Relaxed structures from a DFT study of these cases:
- an O vacancy with added NH near the interface of amorphous HfO2 on amorphous In2O3
- an O vacancy near the interface of amorphous HfO2 on amorphous In2O3

They can include metastable forms and reference structures, such as a clean host or a free molecule. Learned potentials proposed many of the starting structures, and made any amorphous part.

A periodic cell (HHf40In52NO157, charge +3, net moment 1 μB), relaxed in r2SCAN:
251
Lattice="11 0 0 0 11 0 0 0 26.2338" pbc="T T T"
O 10.873 9.469 0.01
Hf 7.712 8.126 0.198
Hf 5.574 5.458 0.315
O 9.516 7.155 0.311
O 5.835 9.47 0.263
O 1.068 0.771 0.547
O 10.933 4.552 0.498
In 1.828 5.607 0.503
In 9.774 0.182 0.603
O 3.876 6.413 0.573
O 7.707 0.874 0.724
O 2.687 3.629 0.978
In 0.739 2.784 1.243
O 2.704 9.549 1.186
In 5.737 0.336 1.388
In 4.359 8.28 1.376
O 3.784 1.236 1.584
O 6.482 7.197 1.639
O 8.641 9.375 1.655
O 9.89 1.939 1.845
In 10.665 8.374 1.884
In 7.923 2.855 2.014
O 5.573 4.593 2.099
O 1.492 7.226 2.091
In 2.13 0.145 2.444
O 6.108 2.007 2.64
In 4.194 3.043 2.684
O 1.094 5.091 2.874
O 8.192 4.693 3.113
O 0.21 10.195 3.067
O 1.388 2.033 3.196
O 5.617 10.168 3.241
In 7.481 9.19 3.33
In 6.405 5.981 3.444
O 4.304 7.498 3.399
In 10.115 5.39 3.501
O 10.009 7.489 3.701
In 10.318 1.446 3.866
In 2.475 6.474 3.861
O 8.278 1.984 4.073
O 3.521 4.508 4.159
O 7.152 7.586 4.499
O 2.696 10.579 4.481
In 6.365 0.964 4.569
O 4.379 2.013 4.646
O 10.472 3.504 4.577
In 1.59 3.648 4.606
In 4.275 9.086 4.836
O 7.891 10.423 4.95
In 0.814 9.607 5.036
In 8.264 3.671 5.341
O 2.273 8.077 5.289
O 6.386 5.047 5.408
O 10.726 0.483 5.648
O 9.266 5.521 5.638
O 1.38 5.588 5.623
In 8.952 7.548 5.62
In 4.794 3.725 5.822
In 3.223 0.887 6.102
O 6.733 2.437 6.222
O 5.129 10.718 6.169
O 1.852 2.558 6.36
O 10.379 8.894 6.46
O 4.641 7.931 6.626
In 9.01 10.571 6.648
In 10.8 4.989 6.957
In 2.662 6.759 7.027
In 6.037 6.351 7.129
O 7.608 7.892 7.192
O 9.746 3.107 7.321
O 4.184 5.206 7.272
In 0.372 1.571 7.459
O 4.212 2.346 7.467
O 1.899 10.888 7.559
In 6.004 1.367 7.841
In 5.761 9.325 7.865
O 7.42 10.782 8.089
O 1.5 4.941 8.221
O 10.091 6.4 8.346
O 10.141 0.119 8.373
In 2.996 3.628 8.555
O 7.343 5.109 8.585
O 1.677 7.663 8.583
In 0.383 9.267 8.555
O 4.715 10.95 8.975
In 8.66 3.325 9.084
In 8.295 7.167 9.086
O 5.954 7.597 9.087
O 1.484 2.16 9.322
In 2.657 0.323 9.546
O 6.643 2.439 9.588
O 9.585 8.86 9.685
In 0.682 6.046 9.755
In 8.633 10.778 9.984
In 6.052 4.537 10.128
O 4.072 4.154 10.213
O 10.167 4.402 10.186
O 1.369 9.958 10.394
O 9.255 1.817 10.56
In 5.546 0.778 10.816
O 6.629 9.966 10.844
In 0.353 2.843 10.99
H 8.853 4.593 11.045
In 5.63 7.986 11.126
O 7.953 7.323 11.176
O 3.547 7.391 11.226
O 3.571 1.086 11.295
O 7.926 4.416 11.425
O 1.615 4.714 11.484
O 0.474 7.163 11.476
O 5.744 5.87 11.717
In 9.723 8.315 11.817
In 2.014 8.626 11.859
In 3.647 5.393 11.971
O 8.996 10.319 12.064
In 8.19 2.517 12.396
O 6.647 1.173 12.477
N 10.058 3.845 12.736
O 0.929 1.812 12.765
In 7.587 6.101 12.855
In 3.046 2.199 12.985
In 0.286 5.591 13.008
O 4.405 3.699 13.13
O 5.915 8.519 13.179
In 7.119 10.221 13.187
O 0.256 9.083 13.298
O 9.501 6.886 13.456
O 3.199 9.065 13.524
In 10.247 10.864 13.634
O 9.305 1.676 14.003
O 7.166 3.456 14.134
O 3.971 6.084 14.167
O 1.49 4.053 14.278
O 3.637 1.01 14.577
O 8.824 9.424 14.65
Hf 0.183 2.639 14.714
O 6.678 6.001 14.666
Hf 4.547 8.086 14.748
Hf 5.372 4.296 14.833
O 0.803 6.51 14.798
In 2.261 10.405 14.784
O 6.901 0.361 15.115
O 0.543 0.553 15.154
Hf 10.459 8.033 15.188
Hf 7.929 2.235 15.608
O 9.695 3.693 15.606
Hf 2.442 5.531 15.567
O 1.215 8.871 15.747
O 6.249 8.461 15.815
O 3.567 3.848 15.927
O 3.889 9.759 16.061
Hf 4.913 0.627 16.192
O 5.897 2.615 16.258
O 9.206 6.566 16.284
O 3.377 7.208 16.351
O 9.154 0.846 16.547
Hf 7.131 6.844 16.528
Hf 8.062 10.095 16.503
O 0.888 2.443 16.634
O 5.676 5.35 16.76
O 10.041 9.387 16.912
Hf 9.406 4.759 17.291
Hf 0.084 0.741 17.446
O 8.056 3.25 17.447
O 1.753 5.066 17.399
Hf 2.279 8.531 17.415
O 6.25 10.741 17.473
O 3.644 1.171 17.615
Hf 2.583 3.125 17.682
O 7.834 8.385 17.786
O 1.514 10.405 17.924
Hf 6.253 3.98 18.032
O 0.659 7.491 18.13
O 7.665 5.61 18.274
O 4.408 3.427 18.572
O 10.614 4.454 18.79
Hf 9.918 8.62 18.829
O 8.477 10.405 18.805
O 10.075 1.559 19.044
O 1.496 1.678 18.963
Hf 6.567 9.684 19.132
O 3.199 9.049 19.208
Hf 2.931 0.156 19.391
Hf 1.213 5.829 19.386
O 5.846 7.838 19.383
O 3.15 6.275 19.584
O 2.135 3.894 19.659
O 9.065 7.188 19.917
O 4.973 10.742 19.907
Hf 0.236 2.929 20.143
O 6.137 4.462 20.103
Hf 7.15 6.398 20.237
O 10.492 9.894 20.261
Hf 8.94 0.59 20.438
Hf 4.095 3.665 20.542
Hf 4.033 7.67 20.526
O 7.208 1.79 20.601
O 0.517 7.414 20.661
O 3.664 1.7 20.804
O 7.194 10.222 21.061
O 0.286 4.898 21.199
O 1.933 10.733 21.212
O 8.44 5.122 21.301
O 9.586 2.471 21.353
Hf 5.629 0.772 21.545
O 5.483 6.646 21.528
Hf 0.853 9.086 21.745
Hf 7.462 3.478 21.839
Hf 9.911 6.515 21.846
O 1.09 2.453 22.004
O 3.203 4.716 22.007
O 7.813 7.571 22.012
O 2.795 8.052 22.068
O 5.38 2.841 22.165
O 9.328 0.104 22.384
O 10.024 8.503 22.657
O 4.262 10.9 22.73
Hf 2.476 1.039 22.82
Hf 8.059 9.536 22.885
Hf 1.327 4.42 23.026
O 6.472 4.764 23.216
O 0.665 6.433 23.226
Hf 10.247 1.758 23.286
Hf 6.488 6.785 23.387
O 6.791 0.311 23.514
O 8.239 2.789 23.531
Hf 4.458 4.367 23.621
O 6.175 8.814 23.657
O 0.819 0.553 23.814
O 3.01 2.789 23.819
O 1.168 8.993 23.844
O 9.231 6.251 23.92
O 4.57 6.402 24.007
Hf 2.635 7.281 24.018
O 10.8 3.61 24.062
O 2.496 5.193 24.54
Hf 5.033 10.284 24.528
Hf 10.48 7.833 24.696
O 8.597 8.997 24.808
O 3.14 0.383 24.88
O 9.359 1.104 25.019
O 3.538 8.872 24.959
Hf 7.429 1.751 25.079
In 9.396 4.69 25.312
O 6.901 6.537 25.428
O 4.982 3.852 25.522
O 5.484 1.109 25.571
O 1.281 7.328 25.642
Hf 1.789 10.041 25.56
In 3.569 2.205 25.859
O 7.82 3.593 26.195

A periodic cell (HHf40In52NO157, charge +3, net moment 1 μB), relaxed in r2SCAN:
251
Lattice="11 0 0 0 11 0 0 0 26.2338" pbc="T T T"
O 10.879 9.47 0.011
Hf 7.717 8.132 0.201
Hf 5.578 5.467 0.328
O 9.525 7.153 0.302
O 5.849 9.472 0.253
O 10.959 4.551 0.473
In 1.84 5.612 0.493
In 9.788 0.188 0.614
O 1.072 0.775 0.554
O 3.885 6.431 0.566
O 7.717 0.876 0.729
O 2.698 3.636 0.98
O 2.72 9.554 1.188
In 0.748 2.796 1.263
In 5.742 0.339 1.384
In 4.378 8.29 1.4
O 3.786 1.237 1.579
O 6.487 7.202 1.648
O 8.645 9.368 1.657
O 9.896 1.948 1.854
In 10.663 8.361 1.889
In 7.925 2.861 2.029
O 5.566 4.596 2.108
O 1.476 7.187 2.089
In 2.133 0.145 2.451
O 6.104 2.007 2.641
In 4.185 3.041 2.692
O 1.073 5.063 2.882
O 8.197 4.702 3.106
O 0.21 10.187 3.054
O 1.389 2.033 3.209
O 5.602 10.148 3.219
In 7.471 9.175 3.324
O 4.296 7.486 3.406
In 10.109 5.388 3.548
In 6.412 5.966 3.461
O 10.01 7.492 3.721
In 10.311 1.451 3.876
In 2.465 6.457 3.858
O 8.27 1.99 4.082
O 3.506 4.497 4.169
O 7.149 7.579 4.504
O 2.678 10.568 4.486
In 6.349 0.955 4.564
O 4.357 1.995 4.645
O 10.46 3.493 4.607
In 1.578 3.641 4.635
In 4.262 9.071 4.848
O 7.875 10.423 4.931
In 0.792 9.591 5.026
O 2.26 8.066 5.278
In 8.257 3.647 5.39
O 6.383 5.02 5.418
O 1.343 5.587 5.621
In 8.935 7.538 5.643
O 10.716 0.479 5.65
O 9.248 5.51 5.662
In 4.788 3.698 5.829
In 3.191 0.871 6.111
O 6.708 2.404 6.225
O 5.103 10.696 6.17
O 1.824 2.548 6.386
O 10.361 8.895 6.456
O 4.631 7.896 6.627
In 8.992 10.571 6.633
In 10.773 4.989 6.997
In 2.661 6.743 7.004
In 6.017 6.305 7.169
O 7.581 7.85 7.21
O 4.162 5.174 7.264
O 9.702 3.111 7.366
In 0.341 1.571 7.488
O 4.186 2.316 7.471
O 1.87 10.887 7.584
In 5.964 1.304 7.823
In 5.741 9.278 7.89
O 7.399 10.738 8.064
O 1.514 4.952 8.207
O 10.143 6.486 8.335
O 10.116 0.099 8.366
In 2.985 3.608 8.567
O 7.309 5.081 8.588
O 1.742 7.715 8.571
In 0.355 9.255 8.553
O 4.69 10.895 8.988
In 8.576 3.289 9.142
In 8.292 7.126 9.088
O 5.922 7.564 9.116
O 1.465 2.158 9.356
In 2.638 0.303 9.567
O 6.611 2.341 9.564
In 0.787 6.128 9.723
O 9.558 8.844 9.688
O 10.235 4.409 10.017
In 8.612 10.758 9.967
O 4.075 4.145 10.209
In 6.065 4.47 10.195
O 1.32 9.96 10.428
O 9.299 1.782 10.551
In 5.566 0.722 10.819
H 9.65 4.645 10.767
O 6.677 9.931 10.817
In 0.351 2.829 11.048
O 7.933 7.245 11.18
In 5.665 7.957 11.168
O 3.592 1.062 11.296
O 7.899 4.247 11.314
O 3.536 7.41 11.31
O 1.63 4.737 11.42
O 0.434 7.163 11.46
O 5.733 5.859 11.753
In 9.659 8.287 11.807
In 1.968 8.623 11.894
In 3.639 5.383 11.959
O 9.011 10.313 12.062
In 8.226 2.503 12.384
O 6.665 1.152 12.479
O 0.99 1.604 12.761
N 10.3 3.705 12.808
In 7.655 5.834 12.779
In 3.091 2.162 12.989
In 0.261 5.559 12.962
O 4.406 3.699 13.129
O 5.774 8.674 13.186
In 7.165 10.232 13.228
In 10.49 0.001 13.334
O 0.169 9.053 13.295
O 9.465 6.821 13.425
O 3.026 9.078 13.629
O 9.264 1.589 13.992
O 7.195 3.494 14.131
O 1.548 4.017 14.231
O 3.982 6.08 14.192
O 3.692 1.014 14.598
Hf 0.124 2.675 14.626
O 6.713 6.022 14.605
O 0.812 6.551 14.72
Hf 4.484 8.09 14.718
O 8.667 9.28 14.677
Hf 5.374 4.333 14.817
In 2.243 10.497 14.887
O 6.908 0.377 15.143
Hf 10.311 7.966 15.082
O 0.496 0.568 15.151
Hf 2.407 5.526 15.536
Hf 7.936 2.248 15.601
O 9.672 3.656 15.649
O 1.055 8.879 15.805
O 3.574 3.878 15.936
O 6.08 8.41 15.886
O 3.804 9.783 16.142
Hf 4.935 0.65 16.215
O 5.897 2.632 16.245
O 9.218 6.527 16.25
O 3.245 7.252 16.305
Hf 7.118 6.854 16.46
Hf 8.094 10.135 16.478
O 9.17 0.86 16.571
O 0.907 2.49 16.615
O 5.672 5.376 16.725
O 10.111 9.326 16.84
Hf 9.392 4.751 17.306
Hf 0.109 0.83 17.43
O 1.732 5.092 17.384
O 8.036 3.246 17.471
Hf 2.321 8.565 17.489
O 6.278 10.741 17.471
O 3.667 1.203 17.633
Hf 2.583 3.165 17.669
O 7.885 8.407 17.709
O 1.52 10.44 17.878
Hf 6.245 4.009 18.015
O 7.652 5.639 18.247
O 0.693 7.531 18.18
O 4.411 3.459 18.57
O 10.613 4.479 18.805
Hf 9.954 8.623 18.834
O 8.537 10.391 18.789
O 10.088 1.593 19.047
O 1.511 1.704 18.966
Hf 6.608 9.688 19.119
O 3.211 9.087 19.237
Hf 2.955 0.198 19.397
Hf 1.221 5.848 19.392
O 5.876 7.854 19.373
O 3.155 6.338 19.55
O 2.151 3.927 19.655
O 9.074 7.212 19.899
O 5.008 10.749 19.898
O 6.154 4.47 20.095
Hf 0.25 2.953 20.153
Hf 7.166 6.401 20.228
O 10.523 9.901 20.263
Hf 8.967 0.598 20.434
Hf 4.116 3.671 20.543
Hf 4.063 7.686 20.54
O 7.234 1.793 20.601
O 0.522 7.42 20.685
O 3.684 1.708 20.794
O 7.232 10.229 21.044
O 0.302 4.91 21.208
O 1.949 10.751 21.212
O 8.46 5.129 21.285
O 9.604 2.483 21.36
Hf 5.658 0.774 21.545
O 5.504 6.652 21.518
Hf 7.484 3.483 21.834
Hf 0.868 9.102 21.754
Hf 9.921 6.527 21.857
O 1.112 2.466 22.003
O 3.222 4.729 21.999
O 7.832 7.575 22.006
O 2.809 8.059 22.067
O 5.401 2.844 22.157
O 9.348 0.112 22.379
O 10.037 8.516 22.663
O 4.276 10.912 22.725
Hf 2.489 1.048 22.826
Hf 8.075 9.545 22.883
Hf 1.342 4.429 23.03
O 6.488 4.773 23.202
O 0.666 6.439 23.242
Hf 10.258 1.767 23.293
Hf 6.515 6.79 23.392
O 6.806 0.315 23.502
O 8.247 2.793 23.531
Hf 4.476 4.378 23.619
O 6.183 8.821 23.636
O 0.83 0.565 23.813
O 3.026 2.801 23.817
O 1.183 9.005 23.846
O 9.226 6.26 23.916
O 4.588 6.413 23.992
Hf 2.652 7.293 24.022
O 10.806 3.624 24.052
O 2.516 5.205 24.536
Hf 5.046 10.288 24.524
Hf 10.492 7.842 24.7
O 8.599 8.997 24.805
O 3.15 0.389 24.88
O 9.37 1.106 25.021
O 3.554 8.883 24.952
Hf 7.443 1.76 25.087
In 9.405 4.702 25.316
O 6.906 6.54 25.432
O 4.995 3.864 25.52
O 5.497 1.114 25.565
O 1.3 7.346 25.643
Hf 1.803 10.043 25.573
In 3.582 2.214 25.86
O 7.836 3.592 26.197

A periodic cell (HHf40In52NO157, charge +4), relaxed in r2SCAN:
251
Lattice="11 0 0 0 11 0 0 0 26.2338" pbc="T T T"
O 10.911 9.563 0.026
O 9.545 7.203 0.218
Hf 7.73 8.269 0.164
O 5.917 9.55 0.197
Hf 5.606 5.545 0.306
O 0.032 4.673 0.443
In 1.855 5.789 0.533
In 9.862 0.316 0.612
O 1.1 0.874 0.604
O 3.948 6.555 0.568
O 7.754 0.974 0.743
O 2.745 3.765 1.01
O 2.843 9.684 1.169
In 5.755 0.402 1.368
In 0.798 2.983 1.415
In 4.448 8.386 1.489
O 3.797 1.326 1.582
O 8.686 9.392 1.649
O 6.561 7.323 1.718
O 9.945 2.078 1.877
In 10.691 8.366 1.903
In 7.938 2.867 2.037
O 5.608 4.624 2.07
O 1.437 7.234 2.116
In 2.156 0.178 2.474
O 6.118 2.018 2.705
In 4.213 3.087 2.702
O 0.98 4.739 2.998
O 5.54 10.025 3.045
O 0.194 10.206 3.091
O 8.176 4.653 3.25
In 7.414 9.042 3.234
O 1.371 1.97 3.311
O 4.282 7.374 3.439
In 6.325 5.973 3.471
In 10.12 5.356 3.648
O 9.851 7.448 3.708
In 2.354 6.377 3.76
In 10.333 1.427 3.881
O 8.315 1.887 4.06
O 3.518 4.488 4.192
O 2.661 10.511 4.487
In 6.352 0.849 4.557
O 4.3 1.946 4.625
O 6.959 7.575 4.604
In 1.616 3.558 4.697
In 4.188 8.964 4.823
O 7.876 10.282 4.844
O 10.416 3.464 4.91
In 0.794 9.569 5.039
In 8.173 3.607 5.315
O 2.214 7.987 5.262
O 6.312 4.992 5.431
In 8.812 7.572 5.613
O 10.762 0.479 5.69
O 1.295 5.531 5.65
In 4.809 3.582 5.846
O 9.132 5.534 5.817
O 5.088 10.541 5.959
In 3.279 0.795 6.109
O 6.687 2.293 6.112
O 1.919 2.516 6.5
O 10.287 8.868 6.465
In 9.017 10.652 6.515
O 4.507 7.93 6.818
In 10.745 4.774 6.892
In 5.865 6.338 6.983
In 2.541 6.702 6.982
O 4.015 5.115 7.221
O 7.453 7.877 7.257
In 0.369 1.506 7.55
O 4.325 2.226 7.514
O 1.858 10.765 7.484
O 9.813 2.974 7.593
In 5.822 9.438 7.691
O 7.438 10.86 7.821
In 6.252 1.603 8.13
O 1.292 4.731 8.332
O 10.088 0.047 8.449
In 2.95 3.529 8.42
O 6.87 3.614 8.437
O 1.318 7.45 8.461
In 0.305 9.244 8.518
O 9.625 5.76 8.761
O 4.761 10.911 8.87
O 6.142 6.375 9.081
In 8.145 7.252 9.145
In 8.793 3.817 9.19
O 1.628 1.992 9.348
In 2.741 0.166 9.398
In 0.592 5.926 9.816
O 9.566 8.713 9.75
O 6.547 9.121 9.775
In 8.474 10.553 9.831
In 5.836 4.519 9.993
O 7.131 1.154 10.185
O 3.93 3.831 10.263
O 1.363 9.86 10.266
O 10.359 3.869 10.611
In 5.491 10.687 10.912
In 5.628 7.57 10.997
O 7.664 4.016 11.067
O 3.495 7.201 11.102
In 0.985 2.615 11.213
O 7.81 7.089 11.247
O 3.544 0.408 11.304
H 9.835 3.781 11.432
O 0.436 7.164 11.456
O 1.566 4.733 11.556
In 2.039 8.57 11.693
O 10.217 1.325 11.778
O 5.642 5.637 11.82
In 9.53 8.094 11.907
In 3.571 5.221 12.001
In 7.339 2.202 12.088
O 8.514 10.072 12.088
N 9.475 2.308 12.539
O 5.479 9.062 12.477
O 5.945 0.81 12.665
In 7.626 5.46 12.699
In 3.812 1.748 12.806
O 1.611 1.946 13.047
In 0.35 5.679 13.08
O 4.431 3.633 13.173
O 9.44 6.335 13.219
O 10.972 8.933 13.336
In 10.106 10.788 13.395
O 2.919 9.098 13.487
In 6.948 9.976 13.638
O 9.459 1.767 13.913
O 7.155 3.381 13.915
O 3.905 6.118 14.126
O 1.314 4.298 14.326
O 6.808 5.835 14.571
O 3.795 0.999 14.698
Hf 0.359 2.592 14.681
Hf 4.249 8.136 14.66
Hf 5.336 4.365 14.826
O 8.816 9.468 14.815
In 2.266 10.607 14.764
O 0.816 6.731 14.85
O 0.427 0.488 14.992
O 6.172 8.402 15.03
O 7.039 0.502 15.188
Hf 10.571 8.252 15.354
Hf 8.014 2.426 15.549
O 9.776 3.75 15.543
Hf 2.383 5.598 15.589
O 1.306 9.092 15.826
O 3.547 3.946 15.921
O 3.924 9.804 16.113
O 5.94 2.781 16.189
O 9.224 6.739 16.212
Hf 4.991 0.77 16.306
Hf 7.14 6.988 16.283
O 3.356 7.283 16.308
O 9.29 1.095 16.517
O 1.081 2.374 16.531
Hf 8.208 10.35 16.64
O 5.647 5.561 16.689
O 10.102 9.515 17.066
Hf 9.45 4.919 17.198
O 8.062 3.452 17.356
O 1.719 5.112 17.396
O 7.349 8.638 17.407
Hf 0.143 0.848 17.521
Hf 2.438 8.7 17.451
O 6.388 0.058 17.566
O 3.665 1.263 17.664
Hf 2.633 3.22 17.711
Hf 6.28 4.21 17.977
O 7.686 5.822 18.145
O 0.801 7.585 18.069
O 1.472 10.447 18.119
O 4.458 3.571 18.534
O 10.603 4.587 18.744
O 8.564 10.387 18.844
O 10.089 1.677 19.041
O 1.506 1.816 18.958
Hf 10.265 8.784 19.023
Hf 6.585 9.82 19.14
O 3.326 9.189 19.236
Hf 1.257 5.943 19.356
Hf 2.979 0.287 19.479
O 3.187 6.422 19.533
O 5.882 7.999 19.452
O 2.175 4.024 19.645
O 9.046 7.463 19.794
O 5.027 10.906 19.923
O 6.199 4.625 20.031
Hf 0.245 3.086 20.147
Hf 7.202 6.556 20.186
O 10.589 10.151 20.407
Hf 8.957 0.718 20.47
Hf 4.154 3.812 20.529
O 7.247 1.938 20.6
O 0.495 7.662 20.564
Hf 4.087 7.757 20.562
O 3.692 1.859 20.795
O 0.329 5.089 21.144
O 7.24 10.374 21.052
O 8.496 5.289 21.242
O 9.61 2.63 21.339
O 2.014 10.867 21.257
O 5.54 6.72 21.52
Hf 5.68 0.925 21.572
Hf 7.518 3.634 21.822
Hf 0.929 9.253 21.836
Hf 9.92 6.693 21.856
O 1.121 2.631 21.987
O 3.241 4.857 21.973
O 7.861 7.714 21.97
O 5.422 3.01 22.121
O 2.813 8.167 22.06
O 9.306 0.29 22.413
O 4.291 0.07 22.738
O 10.057 8.672 22.662
Hf 2.501 1.206 22.858
Hf 8.079 9.688 22.892
Hf 1.345 4.587 23.013
O 6.529 4.889 23.211
O 0.675 6.612 23.179
Hf 10.258 1.936 23.304
Hf 6.569 6.899 23.381
O 6.808 0.44 23.51
O 8.23 2.886 23.505
Hf 4.492 4.515 23.603
O 6.211 8.935 23.618
O 0.817 0.721 23.777
O 3.043 2.945 23.824
O 9.22 6.409 23.866
O 1.22 9.16 23.869
O 10.774 3.824 24
O 4.63 6.537 23.987
Hf 2.696 7.424 24.033
O 2.531 5.348 24.505
Hf 5.07 10.408 24.525
Hf 10.518 7.992 24.697
O 8.637 9.147 24.805
O 3.146 0.517 24.884
O 3.594 9.01 24.927
O 9.397 1.272 25.044
Hf 7.465 1.903 25.107
In 9.435 4.918 25.381
O 6.925 6.649 25.443
O 5.014 3.968 25.492
O 5.518 1.227 25.585
O 1.337 7.482 25.613
Hf 1.855 10.142 25.642
In 3.58 2.332 25.879
O 7.863 3.723 26.216

A periodic cell (HHf40In52NO157, charge +4), relaxed in r2SCAN:
251
Lattice="11 0 0 0 11 0 0 0 26.2338" pbc="T T T"
O 7.762 3.714 0.009
O 10.869 9.509 0.003
Hf 7.714 8.13 0.226
Hf 5.763 5.376 0.346
O 9.544 7.156 0.268
O 5.802 9.408 0.317
O 10.983 4.599 0.479
In 1.873 5.654 0.475
O 4.02 6.321 0.482
In 9.79 0.232 0.638
O 1.03 0.853 0.574
O 7.697 0.911 0.749
O 2.711 3.666 1.005
O 2.734 9.707 1.085
In 4.137 8.217 1.25
In 5.702 0.299 1.41
In 0.752 2.897 1.405
O 3.769 1.266 1.609
O 6.692 7.02 1.618
O 8.678 9.369 1.654
In 10.8 8.29 1.839
O 9.887 1.996 1.907
In 7.893 2.842 2.046
O 1.646 7.229 1.999
O 5.62 4.526 2.141
In 2.104 0.156 2.441
O 6.09 1.964 2.671
In 4.195 3.042 2.715
O 1.03 4.768 2.969
O 0.234 10.125 3.062
O 8.216 4.643 3.212
O 1.356 1.95 3.311
O 4.353 7.423 3.29
In 7.518 9.175 3.312
O 5.651 10.159 3.295
In 6.351 5.993 3.45
In 10.151 5.317 3.595
In 2.413 6.379 3.728
O 10.098 7.43 3.71
In 10.292 1.427 3.921
O 8.252 1.917 4.098
O 3.52 4.485 4.207
O 7.156 7.581 4.501
O 2.729 10.507 4.47
In 6.371 0.916 4.569
O 4.375 1.978 4.685
In 1.572 3.593 4.686
In 4.298 9.001 4.736
O 10.412 3.411 4.843
In 0.843 9.512 4.998
O 7.912 10.35 4.986
O 2.318 7.98 5.202
In 8.215 3.676 5.293
O 6.36 5.007 5.38
In 8.976 7.53 5.563
O 10.743 0.413 5.671
O 1.339 5.554 5.661
O 9.237 5.506 5.768
In 4.785 3.672 5.859
In 3.22 0.823 6.07
O 6.733 2.434 6.248
O 5.171 10.695 6.189
O 1.891 2.526 6.445
O 4.693 7.853 6.546
O 10.419 8.831 6.483
In 9.044 10.513 6.654
In 2.701 6.693 6.934
In 10.807 4.945 7.044
In 6.092 6.286 7.065
O 7.661 7.826 7.197
O 4.234 5.144 7.329
In 0.365 1.523 7.445
O 4.197 2.229 7.545
O 1.886 10.793 7.505
O 9.856 3.084 7.62
In 6 1.241 7.767
In 5.83 9.213 7.762
O 7.445 10.689 8.102
O 1.567 4.937 8.274
O 10.142 0.08 8.419
O 7.34 5.046 8.534
O 10.235 6.313 8.539
O 1.821 7.748 8.512
In 0.373 9.236 8.521
In 2.98 3.542 8.585
O 4.753 10.741 8.956
In 8.367 7.07 9.064
O 6.002 7.523 9.085
In 8.541 3.244 9.166
O 1.504 2.006 9.326
In 2.732 0.177 9.417
O 6.611 2.279 9.55
O 9.565 8.808 9.7
In 1.014 6.226 9.778
In 5.954 4.611 10.024
In 8.595 10.674 9.973
O 4.04 4.105 10.272
O 1.296 10.043 10.414
O 10.191 4.537 10.487
O 9.236 1.722 10.648
In 5.56 0.675 10.717
O 6.625 9.839 10.901
In 0.343 1.969 11.027
In 5.436 8.017 11.027
O 7.812 4.141 11.105
O 3.584 0.979 11.203
H 8.223 5.038 11.207
O 8.273 6.856 11.159
O 3.429 7.418 11.199
N 10.719 4.063 11.515
O 1.684 4.918 11.453
O 0.506 7.245 11.511
O 5.751 5.944 11.674
In 9.746 8.292 11.818
In 1.975 8.742 11.931
In 3.679 5.412 12.038
O 8.963 10.274 12.096
In 7.976 2.475 12.386
O 6.503 1.083 12.47
O 1.104 1.623 12.911
In 3.214 2.088 12.906
In 0.245 5.646 13.015
In 7.385 6.591 13.023
O 6.021 8.342 13.145
O 4.405 3.702 13.153
In 7.074 10.18 13.215
O 0.281 9.171 13.339
O 9.494 6.973 13.54
O 3.284 9.147 13.507
In 10.155 10.863 13.744
O 9.401 1.84 13.816
O 7.118 3.395 14.084
O 1.356 4.125 14.213
O 4.003 6.094 14.184
O 3.671 0.987 14.579
O 8.809 9.417 14.696
Hf 0.226 2.617 14.759
O 6.765 5.89 14.789
O 0.809 6.567 14.788
Hf 4.481 8.11 14.834
In 2.232 10.437 14.789
Hf 5.358 4.288 14.88
O 6.934 0.379 15.087
O 0.496 0.53 15.234
Hf 10.469 8.055 15.267
Hf 7.941 2.285 15.594
O 9.695 3.71 15.556
Hf 2.411 5.535 15.561
O 6.218 8.432 15.777
O 1.244 8.893 15.77
O 3.523 3.848 15.898
O 3.864 9.77 16.091
Hf 4.9 0.651 16.219
O 5.898 2.635 16.251
O 9.207 6.606 16.325
O 3.349 7.213 16.342
O 9.172 0.902 16.467
Hf 8.071 10.152 16.539
O 0.888 2.455 16.649
Hf 7.113 6.862 16.616
O 5.628 5.362 16.821
O 10.064 9.486 16.954
Hf 9.409 4.777 17.267
O 8.048 3.28 17.41
O 1.709 5.077 17.363
Hf 0.076 0.735 17.486
Hf 2.274 8.544 17.463
O 6.242 10.753 17.455
O 3.617 1.197 17.603
Hf 2.568 3.15 17.711
O 7.843 8.437 17.762
O 1.502 10.41 17.973
Hf 6.252 3.996 18.071
O 0.615 7.507 18.072
O 7.675 5.616 18.29
O 4.404 3.425 18.577
O 10.595 4.48 18.77
O 8.451 10.475 18.792
Hf 9.939 8.652 18.868
O 10.053 1.607 19.038
O 1.486 1.714 18.972
O 3.245 9.126 19.19
Hf 6.557 9.726 19.153
O 5.848 7.868 19.324
Hf 2.931 0.199 19.425
Hf 1.171 5.863 19.372
O 3.08 6.409 19.451
O 2.132 3.949 19.644
O 9.003 7.268 19.922
O 4.989 10.81 19.909
O 6.113 4.493 20.111
Hf 0.217 2.967 20.156
Hf 7.129 6.434 20.262
O 10.473 9.97 20.26
Hf 8.923 0.64 20.455
Hf 4.011 7.71 20.488
O 7.194 1.841 20.609
Hf 4.098 3.673 20.562
O 0.446 7.489 20.578
O 3.641 1.728 20.828
O 7.198 10.26 21.067
O 0.273 4.943 21.168
O 1.912 10.779 21.211
O 8.438 5.151 21.28
O 9.574 2.511 21.364
O 5.454 6.71 21.475
Hf 5.637 0.807 21.585
Hf 0.833 9.131 21.733
Hf 7.447 3.526 21.863
Hf 9.887 6.554 21.85
O 1.079 2.499 21.996
O 3.196 4.762 21.968
O 7.787 7.591 22.031
O 2.754 8.111 21.998
O 5.367 2.869 22.178
O 9.313 0.154 22.403
O 10.001 8.547 22.633
O 4.245 10.929 22.735
Hf 2.467 1.095 22.829
Hf 8.057 9.575 22.905
Hf 1.315 4.462 23.013
O 0.697 6.502 23.14
O 6.432 4.841 23.17
Hf 10.22 1.816 23.319
Hf 6.412 6.862 23.381
O 6.774 0.379 23.522
O 8.205 2.842 23.558
Hf 4.425 4.428 23.63
O 6.153 8.89 23.635
O 0.804 0.625 23.842
O 2.982 2.853 23.808
O 1.15 9.069 23.81
O 9.29 6.281 23.906
O 4.499 6.483 23.892
O 10.771 3.683 24.034
Hf 2.594 7.339 23.967
O 2.488 5.241 24.515
Hf 5.004 10.317 24.544
Hf 10.471 7.89 24.683
O 8.587 9.024 24.806
O 3.132 0.464 24.857
O 3.505 8.92 24.942
O 9.331 1.168 25.05
Hf 7.397 1.8 25.109
In 9.419 4.777 25.365
O 6.898 6.584 25.365
O 5.023 3.844 25.483
Hf 1.744 10.15 25.528
O 5.474 1.097 25.615
O 1.271 7.36 25.589
In 3.558 2.253 25.882
